Relaxed structures from a DFT study of the reaction In(CH3)3(g) + H* → In(CH3)2* + CH4(g) (exchange with a surface group; the molecule's C atom bonds to the surface group's H atom, and the rest of the molecule stays on the surface) at a surface N adatom on H-covered InN(0001)-2×2 with N adatoms

They can include metastable forms and reference structures, such as a clean host or a free molecule. Learned potentials proposed many of the starting structures, and made any amorphous part.

A slab (B3C3F9H24In49N51), relaxed in r2SCAN+rVV10 with the first 45 atoms held:
139
Lattice="12.2549 0 0 -6.1275 10.6131 0 0 0 30" pbc="T T F"
F 3.507 1.156 6
F 9.5 2.459 6
F -0.753 3.46 6
F -2.62 4.693 6
F 3.373 5.997 6
F 5.375 6.998 6
F 3.507 8.231 6
F -2.754 9.535 6
F -0.753 10.536 6
B 4.085 0 6.457
B -2.042 3.538 6.457
B 4.085 7.075 6.457
H 10.213 0 6.987
H 1.021 1.769 6.987
H 7.149 1.769 6.987
H 4.085 3.538 6.987
H 1.021 5.307 6.987
H 7.149 5.307 6.987
H -2.043 7.075 6.987
H -5.106 8.844 6.987
H 1.021 8.844 6.987
N 4.085 0 7.997
N 10.213 0 7.997
N 1.021 1.769 7.997
N 7.149 1.769 7.997
N -2.042 3.538 7.997
N 4.085 3.538 7.997
N 1.021 5.307 7.997
N 7.149 5.307 7.997
N -2.043 7.075 7.997
N 4.085 7.075 7.997
N -5.106 8.844 7.997
N 1.021 8.844 7.997
In 2.042 0 8.685
In 8.17 0 8.685
In -1.021 1.769 8.685
In 5.106 1.769 8.685
In 2.042 3.538 8.685
In 8.17 3.538 8.685
In -1.021 5.307 8.685
In 5.106 5.307 8.685
In -4.085 7.075 8.685
In 2.042 7.075 8.685
In -1.021 8.844 8.685
In 5.106 8.844 8.685
N 8.185 0.01 10.83
N 5.106 1.783 10.841
N 11.227 1.764 10.845
N 8.172 3.536 10.844
N 2.055 3.554 10.845
N -1.01 5.308 10.833
N -4.084 7.086 10.834
N 2.041 7.059 10.847
N -1.035 8.828 10.841
N 5.112 8.843 10.833
N -4.099 10.601 10.844
N 5.088 5.295 10.856
In 4.084 0.006 11.519
In 1.022 1.775 11.515
In 7.142 1.773 11.546
In 7.142 5.308 11.516
In 1.021 8.843 11.497
In 4.091 3.527 11.604
In -2.032 3.551 11.553
In 1.005 5.311 11.585
In -2.04 7.049 11.562
In 4.088 7.09 11.559
In 7.131 8.842 11.579
In 4.106 10.597 11.562
N 1.024 1.787 13.645
N 7.136 5.316 13.646
N 1.016 8.858 13.617
N 4.086 0.01 13.681
N 7.143 1.772 13.698
N -2.024 3.568 13.721
N -2.037 7.018 13.714
N 4.092 7.117 13.736
N 7.117 8.842 13.739
N 4.131 10.579 13.714
N 4.103 3.504 13.8
N 0.985 5.321 13.752
In -1.018 8.823 14.318
In 2.062 10.597 14.327
In 2.03 0.024 14.36
In -1.005 1.77 14.37
In 2.004 3.536 14.39
In 8.162 3.564 14.359
In 5.126 5.342 14.38
In 2.02 7.121 14.384
In 8.164 7.059 14.381
In 5.143 1.7 14.48
In -1.03 5.302 14.583
In 5.112 8.848 14.584
N -1.019 8.813 16.417
N 2.071 10.595 16.425
N 2.009 0.069 16.476
N -0.952 1.778 16.486
N 8.131 3.604 16.476
N 5.114 5.329 16.542
N 8.13 7.019 16.495
N 1.968 7.208 16.497
N 2.023 3.542 16.55
N 5.163 1.674 16.806
N -1.02 5.299 16.879
N 5.115 8.841 16.881
In 4.091 3.532 16.957
In 10.15 0.139 17.337
In 1.019 1.775 17.336
In 7.354 1.758 17.286
In 10.133 3.405 17.31
In 7.144 5.311 17.337
In -2.127 7.201 17.338
In -4.947 8.85 17.31
In 0.961 8.948 17.254
In -2.131 10.432 17.287
In 1.168 5.385 17.364
In 3.948 6.989 17.365
N 9.202 1.786 18.545
N -3.077 8.848 18.545
N 2.792 5.782 18.804
H 0.666 9.449 18.91
H 1.042 1.794 19.088
H 7.104 5.292 19.089
H -0.225 7.087 19.113
H 3.177 9.036 19.12
H 3.249 4.989 19.264
H 9.195 1.772 19.563
H -3.061 8.849 19.564
C -0.073 6.84 20.172
C 3.281 8.797 20.187
H -0.438 5.825 20.358
H 4.338 8.626 20.411
In 2.102 6.962 20.609
H -0.678 7.545 20.745
H 2.939 9.675 20.737
H 2.339 4.768 22.261
H 3.877 5.651 22.261
C 2.791 5.761 22.296
H 2.528 6.219 23.25

A slab (B3C2F9H20In49N51), relaxed in r2SCAN+rVV10 with the first 45 atoms held:
134
Lattice="12.2549 0 0 -6.1275 10.6131 0 0 0 30" pbc="T T F"
F 3.507 1.156 6
F 9.5 2.459 6
F -0.753 3.46 6
F -2.62 4.693 6
F 3.373 5.997 6
F 5.375 6.998 6
F 3.507 8.231 6
F -2.754 9.535 6
F -0.753 10.536 6
B 4.085 0 6.457
B -2.042 3.538 6.457
B 4.085 7.075 6.457
H 10.213 0 6.987
H 1.021 1.769 6.987
H 7.149 1.769 6.987
H 4.085 3.538 6.987
H 1.021 5.307 6.987
H 7.149 5.307 6.987
H -2.043 7.075 6.987
H -5.106 8.844 6.987
H 1.021 8.844 6.987
N 4.085 0 7.997
N 10.213 0 7.997
N 1.021 1.769 7.997
N 7.149 1.769 7.997
N -2.042 3.538 7.997
N 4.085 3.538 7.997
N 1.021 5.307 7.997
N 7.149 5.307 7.997
N -2.043 7.075 7.997
N 4.085 7.075 7.997
N -5.106 8.844 7.997
N 1.021 8.844 7.997
In 2.042 0 8.685
In 8.17 0 8.685
In -1.021 1.769 8.685
In 5.106 1.769 8.685
In 2.042 3.538 8.685
In 8.17 3.538 8.685
In -1.021 5.307 8.685
In 5.106 5.307 8.685
In -4.085 7.075 8.685
In 2.042 7.075 8.685
In -1.021 8.844 8.685
In 5.106 8.844 8.685
N 8.178 0.014 10.836
N 5.111 1.776 10.835
N 11.221 1.759 10.847
N 2.05 3.549 10.836
N 8.168 3.522 10.847
N -1.019 5.314 10.834
N 5.096 5.297 10.846
N -4.078 7.088 10.836
N 2.041 7.061 10.847
N -1.034 8.836 10.846
N 5.11 8.853 10.834
N -4.086 10.597 10.847
In 4.093 0.014 11.55
In 1.02 1.766 11.505
In -2.035 3.55 11.547
In 7.149 5.305 11.506
In 4.095 7.089 11.544
In 1.02 8.845 11.504
In 7.131 1.769 11.576
In 4.095 3.522 11.573
In 1.003 5.305 11.571
In -2.034 7.061 11.574
In 7.131 8.844 11.574
In 4.093 10.598 11.576
N 1.021 1.768 13.629
N 7.153 5.308 13.631
N 1.02 8.852 13.628
N 4.105 0.036 13.722
N 7.111 1.769 13.739
N 4.104 3.506 13.735
N -2.022 3.571 13.718
N 0.984 5.303 13.732
N -2.024 7.046 13.736
N 4.109 7.109 13.715
N 7.111 8.842 13.736
N 4.101 10.581 13.739
In 2.036 7.097 14.337
In 2.035 0.018 14.355
In -1 1.773 14.357
In 2.032 3.516 14.358
In 8.164 3.557 14.357
In 5.129 5.31 14.354
In 8.16 7.056 14.365
In -1 8.85 14.358
In 2.03 10.595 14.369
In 5.104 1.769 14.575
In -1.024 5.305 14.566
In 5.105 8.843 14.57
N 2.015 7.135 16.448
N 2.016 0.043 16.472
N -0.966 1.77 16.475
N 2.011 3.477 16.473
N 8.149 3.587 16.473
N 5.171 5.309 16.472
N 8.144 7.026 16.481
N -0.966 8.851 16.478
N 2.011 10.569 16.487
N 5.102 1.779 16.909
N -1.02 5.31 16.889
N 5.104 8.844 16.9
In 10.13 0.146 17.303
In 1.021 1.762 17.3
In 7.313 1.777 17.305
In 10.136 3.401 17.304
In 3.992 3.703 17.302
In 1.191 5.312 17.274
In 7.153 5.304 17.304
In 3.996 6.928 17.291
In -2.122 7.221 17.302
In -4.942 8.843 17.301
In 1.023 8.839 17.295
In -2.126 10.477 17.305
N 9.196 1.776 18.555
N 3.037 5.332 18.56
N -3.063 8.848 18.554
H 1.041 1.755 19.062
H 7.145 5.287 19.064
H 1.059 8.766 19.061
H 9.201 1.782 19.574
H -3.07 8.844 19.573
H 0.303 4.064 20.425
H -0.049 5.804 20.411
In 2.639 5.443 20.601
C 0.532 5.019 20.904
H 5.2 5.617 21.498
C 4.262 5.974 21.921
H 0.233 4.972 21.95
H 4.31 7.062 21.998
H 4.126 5.564 22.92
